Relaxed structures from a DFT study of MoOCl2 adsorbed on Mo(111)

They can include metastable forms and reference structures, such as a clean host or a free molecule. Learned potentials proposed many of the starting structures, and made any amorphous part.

A slab (Cl2Mo85O), relaxed in rev-vdW-DF2 with the first 42 atoms held:
88
Lattice="11.7814 0 0 -5.8907 10.203 0 0 0 25" pbc="T T F"
Mo 9.257 0.486 6
Mo 1.683 1.943 6
Mo 5.891 3.401 6
Mo -1.683 4.859 6
Mo 2.525 6.316 6
Mo 6.732 7.774 6
Mo -0.841 9.231 6
Mo 6.732 0.972 6.909
Mo -0.841 2.429 6.909
Mo 3.366 3.887 6.909
Mo 7.574 5.344 6.909
Mo 0 6.802 6.909
Mo 4.208 8.26 6.909
Mo -3.366 9.717 6.909
Mo 0 0 7.818
Mo 4.208 1.458 7.818
Mo 8.415 2.915 7.818
Mo 0.842 4.373 7.818
Mo 5.049 5.83 7.818
Mo -2.525 7.288 7.818
Mo 1.683 8.745 7.818
Mo 9.257 0.486 8.727
Mo 1.683 1.943 8.727
Mo 5.891 3.401 8.727
Mo -1.683 4.859 8.727
Mo 2.525 6.316 8.727
Mo 6.732 7.774 8.727
Mo -0.841 9.231 8.727
Mo 6.732 0.972 9.636
Mo -0.841 2.429 9.636
Mo 3.366 3.887 9.636
Mo 7.574 5.344 9.636
Mo 0 6.802 9.636
Mo 4.208 8.26 9.636
Mo -3.366 9.717 9.636
Mo 0 0 10.545
Mo 4.208 1.458 10.545
Mo 8.415 2.915 10.545
Mo 0.842 4.373 10.545
Mo 5.049 5.83 10.545
Mo -2.525 7.288 10.545
Mo 1.683 8.745 10.545
Mo 2.525 6.317 11.437
Mo 9.265 0.492 11.47
Mo 1.687 1.941 11.464
Mo 5.891 3.396 11.467
Mo -1.689 4.861 11.468
Mo 6.732 7.774 11.465
Mo -0.845 9.232 11.466
Mo 6.731 0.972 12.401
Mo -0.846 2.427 12.398
Mo 3.364 3.885 12.392
Mo 7.575 5.341 12.395
Mo -0.002 6.798 12.395
Mo 4.204 8.254 12.395
Mo -3.369 9.714 12.403
Mo 4.199 1.459 13.296
Mo 8.408 2.913 13.305
Mo 0.844 4.373 13.255
Mo 5.042 5.827 13.256
Mo -2.521 7.292 13.299
Mo 1.679 8.748 13.258
Mo 5.882 10.197 13.294
Mo 2.516 6.315 14.202
Mo 6.72 7.736 14.248
Mo 9.219 0.463 14.261
Mo 1.649 1.966 14.256
Mo 5.877 3.434 14.259
Mo -1.67 4.845 14.252
Mo -0.8 9.24 14.258
Mo 6.721 0.981 15.02
Mo -0.85 2.426 15.021
Mo 3.358 3.869 15.047
Mo 7.573 5.339 15.022
Mo -0.018 6.8 15.035
Mo 4.214 8.258 15.032
Mo -3.378 9.716 15.007
Mo 4.181 1.46 15.747
Mo 8.408 2.917 15.745
Mo -2.533 7.291 15.745
Mo 5.891 10.184 15.743
Mo 0.857 4.381 15.926
Mo 5.007 5.814 15.927
Mo 1.683 8.705 15.965
Mo 2.517 6.317 16.755
O 1.929 8.006 17.67
Cl 1.119 4.805 18.267
Cl 4.527 5.92 18.27

A slab (Cl2Mo85O), relaxed in rev-vdW-DF2 with the first 42 atoms held:
88
Lattice="11.7814 0 0 -5.8907 10.203 0 0 0 25" pbc="T T F"
Mo 9.257 0.486 6
Mo 1.683 1.943 6
Mo 5.891 3.401 6
Mo -1.683 4.859 6
Mo 2.525 6.316 6
Mo 6.732 7.774 6
Mo -0.841 9.231 6
Mo 6.732 0.972 6.909
Mo -0.841 2.429 6.909
Mo 3.366 3.887 6.909
Mo 7.574 5.344 6.909
Mo 0 6.802 6.909
Mo 4.208 8.26 6.909
Mo -3.366 9.717 6.909
Mo 0 0 7.818
Mo 4.208 1.458 7.818
Mo 8.415 2.915 7.818
Mo 0.842 4.373 7.818
Mo 5.049 5.83 7.818
Mo -2.525 7.288 7.818
Mo 1.683 8.745 7.818
Mo 9.257 0.486 8.727
Mo 1.683 1.943 8.727
Mo 5.891 3.401 8.727
Mo -1.683 4.859 8.727
Mo 2.525 6.316 8.727
Mo 6.732 7.774 8.727
Mo -0.841 9.231 8.727
Mo 6.732 0.972 9.636
Mo -0.841 2.429 9.636
Mo 3.366 3.887 9.636
Mo 7.574 5.344 9.636
Mo 0 6.802 9.636
Mo 4.208 8.26 9.636
Mo -3.366 9.717 9.636
Mo 0 0 10.545
Mo 4.208 1.458 10.545
Mo 8.415 2.915 10.545
Mo 0.842 4.373 10.545
Mo 5.049 5.83 10.545
Mo -2.525 7.288 10.545
Mo 1.683 8.745 10.545
Mo 5.884 3.39 11.444
Mo 9.254 0.478 11.471
Mo 1.686 1.947 11.465
Mo -1.681 4.857 11.459
Mo 2.524 6.319 11.463
Mo 6.733 7.776 11.464
Mo -0.838 9.239 11.472
Mo 6.743 0.971 12.402
Mo -0.845 2.423 12.385
Mo 3.368 3.885 12.397
Mo 7.571 5.335 12.388
Mo -0.001 6.803 12.391
Mo 4.203 8.258 12.392
Mo -3.374 9.716 12.398
Mo 4.224 1.463 13.307
Mo 8.405 2.903 13.263
Mo 0.853 4.379 13.292
Mo 5.045 5.826 13.266
Mo -2.537 7.277 13.285
Mo 1.673 8.754 13.306
Mo 5.878 10.2 13.287
Mo 5.899 3.417 14.234
Mo -1.692 4.836 14.242
Mo 9.229 0.519 14.29
Mo 1.641 1.942 14.256
Mo 2.539 6.332 14.261
Mo 6.708 7.756 14.26
Mo -0.863 9.238 14.254
Mo -0.838 2.431 15.018
Mo 7.579 5.343 15.034
Mo -0.013 6.798 15.005
Mo 4.204 8.252 15.023
Mo -3.391 9.699 15.007
Mo 6.75 0.938 15.149
Mo 3.356 3.905 15.066
Mo -2.528 7.261 15.74
Mo 5.879 10.192 15.733
Mo 4.118 1.476 15.794
Mo 0.838 4.381 15.752
Mo 1.681 8.679 15.768
Mo 8.516 2.994 15.891
Mo 5.026 5.849 15.876
Mo 5.992 3.363 16.795
O 5.785 1.398 16.948
Cl 5.455 5.295 18.211
Cl 8.067 2.98 18.252

A slab (Cl2Mo85O), relaxed in rev-vdW-DF2 with the first 42 atoms held:
88
Lattice="11.7814 0 0 -5.8907 10.203 0 0 0 25" pbc="T T F"
Mo 9.257 0.486 6
Mo 1.683 1.943 6
Mo 5.891 3.401 6
Mo -1.683 4.859 6
Mo 2.525 6.316 6
Mo 6.732 7.774 6
Mo -0.841 9.231 6
Mo 6.732 0.972 6.909
Mo -0.841 2.429 6.909
Mo 3.366 3.887 6.909
Mo 7.574 5.344 6.909
Mo 0 6.802 6.909
Mo 4.208 8.26 6.909
Mo -3.366 9.717 6.909
Mo 0 0 7.818
Mo 4.208 1.458 7.818
Mo 8.415 2.915 7.818
Mo 0.842 4.373 7.818
Mo 5.049 5.83 7.818
Mo -2.525 7.288 7.818
Mo 1.683 8.745 7.818
Mo 9.257 0.486 8.727
Mo 1.683 1.943 8.727
Mo 5.891 3.401 8.727
Mo -1.683 4.859 8.727
Mo 2.525 6.316 8.727
Mo 6.732 7.774 8.727
Mo -0.841 9.231 8.727
Mo 6.732 0.972 9.636
Mo -0.841 2.429 9.636
Mo 3.366 3.887 9.636
Mo 7.574 5.344 9.636
Mo 0 6.802 9.636
Mo 4.208 8.26 9.636
Mo -3.366 9.717 9.636
Mo 0 0 10.545
Mo 4.208 1.458 10.545
Mo 8.415 2.915 10.545
Mo 0.842 4.373 10.545
Mo 5.049 5.83 10.545
Mo -2.525 7.288 10.545
Mo 1.683 8.745 10.545
Mo 9.252 0.485 11.451
Mo 1.686 1.946 11.464
Mo 5.895 3.403 11.465
Mo -1.684 4.853 11.471
Mo 2.525 6.321 11.474
Mo 6.727 7.769 11.469
Mo -0.838 9.235 11.46
Mo 6.735 0.967 12.393
Mo -0.833 2.414 12.386
Mo 3.36 3.886 12.387
Mo 7.566 5.341 12.39
Mo -0.006 6.799 12.391
Mo 4.219 8.261 12.403
Mo -3.366 9.711 12.374
Mo 4.222 1.466 13.292
Mo 8.425 2.897 13.311
Mo 0.825 4.358 13.297
Mo 5.029 5.84 13.301
Mo -2.534 7.289 13.285
Mo 1.69 8.742 13.304
Mo 5.887 10.196 13.266
Mo 9.275 0.486 14.245
Mo -1.708 4.841 14.239
Mo -0.884 9.231 14.249
Mo 1.658 1.917 14.259
Mo 5.883 3.42 14.261
Mo 2.499 6.325 14.258
Mo 6.696 7.803 14.284
Mo 3.338 3.889 15.01
Mo 7.558 5.358 15.008
Mo -0.04 6.78 15.004
Mo -3.346 9.717 15.011
Mo 6.721 0.971 15.07
Mo -0.802 2.425 15.101
Mo 4.206 8.234 15.146
Mo -2.54 7.281 15.736
Mo 4.218 1.481 15.755
Mo 8.303 2.924 15.818
Mo 0.872 4.387 15.766
Mo 5.047 5.76 15.767
Mo 1.58 8.741 15.8
Mo -5.702 10.174 15.887
Mo 9.402 0.44 16.761
O 3.216 8.699 16.968
Cl 10.068 2.733 17.543
Cl 5.585 10.065 18.227

A slab (Cl2Mo85O), relaxed in rev-vdW-DF2 with the first 42 atoms held:
88
Lattice="11.7814 0 0 -5.8907 10.203 0 0 0 25" pbc="T T F"
Mo 9.257 0.486 6
Mo 1.683 1.943 6
Mo 5.891 3.401 6
Mo -1.683 4.859 6
Mo 2.525 6.316 6
Mo 6.732 7.774 6
Mo -0.841 9.231 6
Mo 6.732 0.972 6.909
Mo -0.841 2.429 6.909
Mo 3.366 3.887 6.909
Mo 7.574 5.344 6.909
Mo 0 6.802 6.909
Mo 4.208 8.26 6.909
Mo -3.366 9.717 6.909
Mo 0 0 7.818
Mo 4.208 1.458 7.818
Mo 8.415 2.915 7.818
Mo 0.842 4.373 7.818
Mo 5.049 5.83 7.818
Mo -2.525 7.288 7.818
Mo 1.683 8.745 7.818
Mo 9.257 0.486 8.727
Mo 1.683 1.943 8.727
Mo 5.891 3.401 8.727
Mo -1.683 4.859 8.727
Mo 2.525 6.316 8.727
Mo 6.732 7.774 8.727
Mo -0.841 9.231 8.727
Mo 6.732 0.972 9.636
Mo -0.841 2.429 9.636
Mo 3.366 3.887 9.636
Mo 7.574 5.344 9.636
Mo 0 6.802 9.636
Mo 4.208 8.26 9.636
Mo -3.366 9.717 9.636
Mo 0 0 10.545
Mo 4.208 1.458 10.545
Mo 8.415 2.915 10.545
Mo 0.842 4.373 10.545
Mo 5.049 5.83 10.545
Mo -2.525 7.288 10.545
Mo 1.683 8.745 10.545
Mo 9.265 0.488 11.462
Mo 1.688 1.937 11.466
Mo 5.885 3.402 11.471
Mo -1.686 4.86 11.464
Mo 2.531 6.314 11.452
Mo 6.728 7.767 11.467
Mo -0.844 9.234 11.465
Mo 6.729 0.97 12.394
Mo -0.845 2.426 12.39
Mo 3.35 3.876 12.383
Mo 7.574 5.344 12.392
Mo -0.001 6.795 12.399
Mo 4.204 8.253 12.4
Mo -3.367 9.718 12.396
Mo 4.199 1.465 13.303
Mo 8.413 2.907 13.296
Mo 0.844 4.365 13.259
Mo 5.017 5.819 13.314
Mo -2.513 7.295 13.289
Mo 1.683 8.753 13.26
Mo 5.882 10.191 13.292
Mo 5.884 3.42 14.237
Mo 2.505 6.316 14.234
Mo 9.224 0.472 14.262
Mo 1.657 1.973 14.28
Mo -1.674 4.854 14.259
Mo 6.736 7.755 14.26
Mo -0.807 9.246 14.268
Mo 6.728 0.996 15.021
Mo -0.856 2.416 15.018
Mo 7.594 5.335 15.008
Mo -0.009 6.803 15.034
Mo 4.215 8.271 15.05
Mo -3.367 9.721 15.01
Mo 3.33 3.834 15.096
Mo 8.417 2.919 15.746
Mo -2.533 7.292 15.74
Mo 5.904 10.176 15.748
Mo 4.198 1.406 15.77
Mo 5.074 5.892 15.824
Mo 0.726 4.348 15.897
Mo 1.645 8.753 15.891
Mo 2.526 6.28 16.801
Cl 4.041 4.353 17.516
O 1.833 7.885 17.588
Cl 0.871 4.865 18.236
